Relaxed surfaces of InAs (P63mc)

Miller indices refer to the conventional cell with roughly a = 4.3 Å, c = 14.1 Å. A slab's termination, or an adsorbate's site, needn't be the most stable one. Unless it was free, the lattice is the bulk crystal's, which may come from another functional.

A (11-20) slab (20 As and 20 In atoms), relaxed in r2SCAN+rVV10:
40
Lattice="7.4395 0 0 0 14.0793 0 0 0 22.9304" pbc="T T F"
As 7.234 2.71 6.898
As 0.205 9.75 6.898
As 2.587 6.146 6.95
As 4.852 13.186 6.95
In 7.107 0.221 7.615
In 0.333 7.26 7.615
In 2.048 3.715 7.682
In 5.391 10.755 7.682
In 6.22 3.449 9.241
In 3.659 6.929 9.236
In 1.22 10.489 9.241
In 3.781 13.968 9.236
As 3.727 2.544 9.309
As 6.166 6.1 9.313
As 3.712 9.584 9.309
As 1.274 13.139 9.313
As 7.402 2.579 11.465
In 2.479 3.42 11.465
As 2.486 6.086 11.465
In 7.43 6.971 11.465
As 0.038 9.618 11.465
In 4.961 10.46 11.465
As 4.954 13.126 11.465
In 0.009 14.011 11.465
As 3.727 2.544 13.621
As 6.166 6.1 13.618
As 3.712 9.584 13.621
As 1.274 13.139 13.618
In 6.22 3.449 13.689
In 3.659 6.929 13.694
In 1.22 10.489 13.689
In 3.781 13.968 13.694
In 2.048 3.715 15.248
In 5.391 10.755 15.248
In 7.107 0.221 15.315
In 0.333 7.26 15.315
As 7.234 2.71 16.032
As 2.587 6.146 15.98
As 0.205 9.75 16.032
As 4.852 13.186 15.98

A (21-30) slab (32 As and 32 In atoms), relaxed in r2SCAN+rVV10:
64
Lattice="11.3641 0 0 0 14.0793 0 0 0 25.1189" pbc="T T F"
As 0.713 13.215 6.942
As 3.09 2.704 7.332
As 3.519 9.761 7.446
In 1.203 10.849 7.788
As 5.811 6.131 7.934
In 2.82 0.215 7.994
In 3.498 7.287 8.182
As 8.034 13.288 8.26
In 5.131 3.691 8.552
As 10.409 2.68 8.676
In 10.487 0.045 8.909
As 10.558 9.656 9.02
In 8.247 10.909 9.107
In 1.476 3.287 9.384
As 1.654 6.003 9.519
In 10.715 7.146 9.601
In 4.065 10.51 9.943
As 4.104 13.158 9.974
In 6.588 14.017 10.335
As 6.547 2.576 10.445
In 6.454 6.901 10.367
As 6.491 9.567 10.471
In 9.087 3.336 10.8
As 8.873 6.01 10.977
As 11.357 13.169 11.292
In 0.032 10.524 11.471
As 2.422 2.588 11.794
In 2.437 14.025 11.831
In 2.439 6.935 11.922
As 2.468 9.587 11.86
In 4.885 3.436 12.298
As 4.9 6.098 12.364
In 7.291 10.476 12.82
As 7.276 13.137 12.755
In 9.737 13.974 13.197
As 9.708 2.547 13.259
In 9.739 6.986 13.288
As 9.754 9.627 13.325
In 0.78 3.485 13.648
As 0.819 6.129 13.827
As 3.303 13.05 14.142
In 3.089 10.376 14.319
As 5.685 2.527 14.648
As 5.629 9.616 14.673
In 5.588 6.977 14.784
In 5.721 13.94 14.752
As 8.071 6.118 15.145
In 8.11 3.471 15.176
In 1.461 0.107 15.518
As 10.521 13.043 15.599
In 10.7 10.326 15.735
In 3.929 3.87 16.012
As 1.618 2.617 16.099
In 1.689 7.085 16.21
As 1.767 9.72 16.443
In 7.045 10.731 16.567
In 8.677 0.247 16.937
As 4.142 6.249 16.859
In 9.356 7.254 17.125
As 6.365 13.17 17.185
In 10.973 3.81 17.331
As 8.657 2.722 17.673
As 9.086 9.743 17.786
As 0.099 6.175 18.177

A (10-10) slab (12 As and 12 In atoms), relaxed in r2SCAN+rVV10:
24
Lattice="4.2952 0 0 0 14.0793 0 0 0 24.2594" pbc="T T F"
As 0 13.324 6.825
In 0 11.01 7.774
As 2.148 2.717 8.046
In 2.148 0.09 8.168
As 2.148 9.661 8.444
In 2.148 7.153 9.042
In 0 3.116 9.46
As 0 5.909 9.731
As 2.148 13.186 10.735
In 2.148 10.56 11.033
In 0 13.984 12.029
As 0 2.551 12.068
In 0 6.944 12.231
As 0 9.591 12.192
In 2.148 3.521 13.227
As 2.148 6.147 13.525
As 0 12.948 14.528
In 0 10.156 14.799
In 2.148 0.113 15.217
As 2.148 2.621 15.816
In 2.148 7.13 16.091
As 2.148 9.757 16.213
In 0 3.971 16.486
As 0 6.285 17.434

A (10-16) slab (48 As and 48 In atoms), relaxed in r2SCAN+rVV10 with the first 32 atoms held:
96
Lattice="8.5904 0 0 0 26.3884 0 0 0 25.1751" pbc="T T F"
In 2.148 20.925 11.139
In 6.443 20.925 11.139
As 0 25.481 11.39
As 4.295 25.481 11.39
In 2.148 0.611 11.472
In 6.443 0.611 11.472
In 0 13.805 11.472
In 4.295 13.805 11.472
As 0 5.161 11.713
As 4.295 5.161 11.713
As 2.148 18.355 11.713
As 6.443 18.355 11.713
In 2.148 6.682 11.801
In 6.443 6.682 11.801
As 0 11.238 12.051
As 4.295 11.238 12.051
In 0 17.779 13.124
In 4.295 17.779 13.124
As 2.148 22.335 13.374
As 6.443 22.335 13.374
In 2.148 10.659 13.457
In 6.443 10.659 13.457
In 0 23.853 13.457
In 4.295 23.853 13.457
As 2.148 2.015 13.698
As 6.443 2.015 13.698
As 0 15.209 13.698
As 4.295 15.209 13.698
In 0 3.536 13.785
In 4.295 3.536 13.785
As 2.148 8.092 14.036
As 6.443 8.092 14.036
As 4.294 5.246 7.146
As 8.588 5.215 7.175
As 4.322 11.313 7.507
As 8.566 11.314 7.506
As 2.177 24.388 7.489
As 6.424 24.373 7.511
In 1.412 0.436 7.695
In 7.176 0.424 7.7
As 4.326 17.29 7.828
As 8.588 17.254 7.823
In 2.139 6.468 7.951
In 6.448 6.463 7.958
In 0.776 19.707 7.971
In 3.616 19.755 8.056
In 2.149 12.518 8.306
In 6.444 12.582 8.373
In 0.018 24.04 9.037
In 4.289 24.217 9.029
In 6.457 17.151 9.342
As 2.165 2.281 9.422
As 6.419 2.274 9.417
In 4.295 3.83 9.388
In 8.584 3.785 9.427
In 2.161 16.967 9.366
In 4.294 9.88 9.729
In 8.589 9.886 9.731
As 8.566 21.495 9.733
As 2.145 8.35 9.754
As 6.444 8.35 9.767
As 4.32 21.605 9.765
As 2.149 14.408 10.108
As 6.443 14.506 10.126
In 6.443 14.734 15.205
In 2.147 14.889 15.183
As 8.589 19.238 15.342
As 4.3 19.251 15.34
In 0.058 7.575 15.534
In 4.25 7.742 15.51
In 2.141 20.765 15.521
In 6.452 20.773 15.522
As 2.127 12.254 15.589
As 4.292 25.195 15.668
As 0.001 25.397 15.734
As 6.433 12.011 15.788
In 2.25 0.432 15.857
In 6.339 0.426 15.854
As 4.308 5.136 15.933
As 0.001 4.89 16.135
In 0.119 10.992 16.65
In 4.143 11.035 16.668
In 6.313 3.836 16.95
In 4.306 17.206 16.939
In 8.582 17.198 16.945
In 2.291 3.856 16.954
In 4.296 23.163 17.299
In 0 23.279 17.262
As 2.152 15.893 17.63
As 6.441 15.853 17.613
As 0.891 8.798 17.816
As 3.384 8.832 17.83
As 2.114 21.899 17.928
As 6.477 21.901 17.933
As 3.049 1.68 18.132
As 5.543 1.67 18.134
